Relaxed point defects in CoSn3 (I41/acd)

Each is one defect in a periodic cell, named by the atoms that it adds and removes. Nearby atoms may have rearranged, and its site needn't be the most stable one. Unless it was free, the lattice is the bulk crystal's, which may come from another functional.

One Co vacancy (Co15Sn48, net moment 1.2 μB), relaxed in r2SCAN:
63
Lattice="6.2683 -6.2683 0 6.2683 6.2683 0 -15.6708 -15.6708 17.1346" pbc="T T T"
Sn 4.496 -6.486 1.439
Sn 4.894 -3.343 1.429
Sn 1.768 -2.92 1.422
Sn 8.04 -2.916 1.439
Sn 4.501 -0.214 1.422
Sn 1.374 0.209 1.429
Sn 7.639 0.207 1.433
Sn 4.898 2.927 1.433
Co 3.135 -4.702 2.94
Co 0.003 -1.565 2.939
Co 6.266 -1.569 2.939
Co 3.133 1.568 2.94
Sn 2.126 -6.819 4.3
Sn -1.011 -5.719 4.286
Sn 5.258 -5.718 4.304
Sn 1.011 -3.683 4.286
Sn 7.278 -3.684 4.304
Sn -2.126 -2.583 4.3
Sn 4.146 -2.584 4.297
Sn 2.123 -0.55 4.297
Co 0.004 -7.832 5.642
Co -3.132 -4.704 5.646
Co 3.132 -4.699 5.646
Co -0.004 -1.571 5.642
Sn -1.207 -9.771 7.087
Sn 1.951 -9.011 7.094
Sn -1.937 -6.654 7.082
Sn 4.318 -6.66 7.094
Sn -5.061 -5.899 7.087
Sn 1.186 -5.875 7.075
Sn -1.186 -3.527 7.075
Sn 1.937 -2.748 7.082
Sn -4.799 -12.601 9.974
Sn -1.607 -12.436 10.005
Sn -4.618 -9.483 9.978
Sn 1.607 -9.504 10.005
Sn -1.442 -9.377 10.022
Sn -7.738 -9.338 9.974
Sn -4.827 -6.294 10.022
Sn -1.65 -6.188 9.978
Co -3.134 -14.104 11.494
Co -6.268 -10.97 11.535
Co -3.134 -7.835 11.498
Sn -5.23 -15.122 12.926
Sn -7.297 -13.092 12.887
Sn -1.039 -13.086 12.926
Sn -10.426 -11.998 12.924
Sn -4.153 -11.993 12.889
Sn -8.384 -9.946 12.889
Sn -2.11 -9.941 12.924
Sn -5.24 -8.847 12.887
Co -6.268 -17.238 14.197
Co -6.268 -10.97 14.235
Co -9.402 -14.104 14.257
Co -3.134 -14.104 14.259
Sn -8.234 -18.406 15.679
Sn -10.558 -16.072 15.661
Sn -4.303 -16.07 15.679
Sn -7.436 -15.275 15.673
Sn -11.369 -12.932 15.673
Sn -5.102 -12.941 15.659
Sn -8.247 -12.135 15.661
Sn -7.435 -8.998 15.659

One Sn vacancy (Co16Sn47, net moment 0.1 μB), relaxed in r2SCAN:
63
Lattice="6.2683 -6.2683 0 6.2683 6.2683 0 -15.6708 -15.6708 17.1346" pbc="T T T"
Sn 4.504 -6.515 1.487
Sn 4.862 -3.293 1.481
Sn 8.072 -2.955 1.479
Sn 1.8 -2.665 1.513
Sn 4.191 -0.242 1.486
Sn 7.643 0.179 1.482
Sn 4.896 2.934 1.481
Co 3.12 -4.694 2.942
Co 6.257 -1.557 2.943
Co -0.107 -1.654 3.033
Co 3.208 1.662 3.026
Sn 2.038 -0.483 3.976
Sn 2.111 -6.817 4.335
Sn -1.008 -5.727 4.287
Sn 5.254 -5.713 4.278
Sn 1.014 -3.707 4.305
Sn 7.272 -3.693 4.277
Sn 4.096 -2.536 4.325
Sn -2.14 -2.573 4.372
Co -0.013 -7.846 5.648
Co 3.139 -4.693 5.648
Co -3.132 -4.705 5.651
Co -0.003 -1.577 5.655
Sn -5.033 -5.938 7.011
Sn -1.175 -9.802 7.08
Sn 1.934 -9.035 7.083
Sn -1.952 -6.661 7.07
Sn 4.333 -6.644 7.086
Sn 1.18 -5.881 7.091
Sn -1.176 -3.534 7.114
Sn 1.957 -2.747 7.074
Sn -4.884 -12.713 9.989
Sn -1.745 -12.367 9.986
Sn -4.53 -9.563 9.983
Sn 1.739 -9.577 9.984
Sn -7.674 -9.253 10.018
Sn -1.39 -9.24 9.98
Sn -4.884 -6.434 9.956
Sn -1.754 -6.104 9.977
Co -3.13 -14.106 11.496
Co -6.266 -10.972 11.496
Co 0.006 -10.973 11.508
Co -3.133 -7.835 11.503
Sn -5.254 -15.115 12.846
Sn -7.273 -13.096 12.841
Sn -1.003 -13.103 12.849
Sn -10.395 -11.969 12.828
Sn -4.136 -11.972 12.84
Sn -2.117 -9.962 12.841
Sn -8.369 -9.951 12.94
Sn -5.256 -8.85 12.866
Co -6.253 -17.24 14.212
Co -9.398 -14.1 14.203
Co -3.148 -14.082 14.179
Co -6.24 -10.988 14.183
Sn -8.012 -18.66 15.71
Sn -10.777 -15.877 15.723
Sn -4.472 -15.866 15.72
Sn -7.655 -15.505 15.704
Sn -11.142 -12.735 15.693
Sn -4.888 -12.741 15.687
Sn -7.998 -12.36 15.722
Sn -7.674 -9.268 15.853
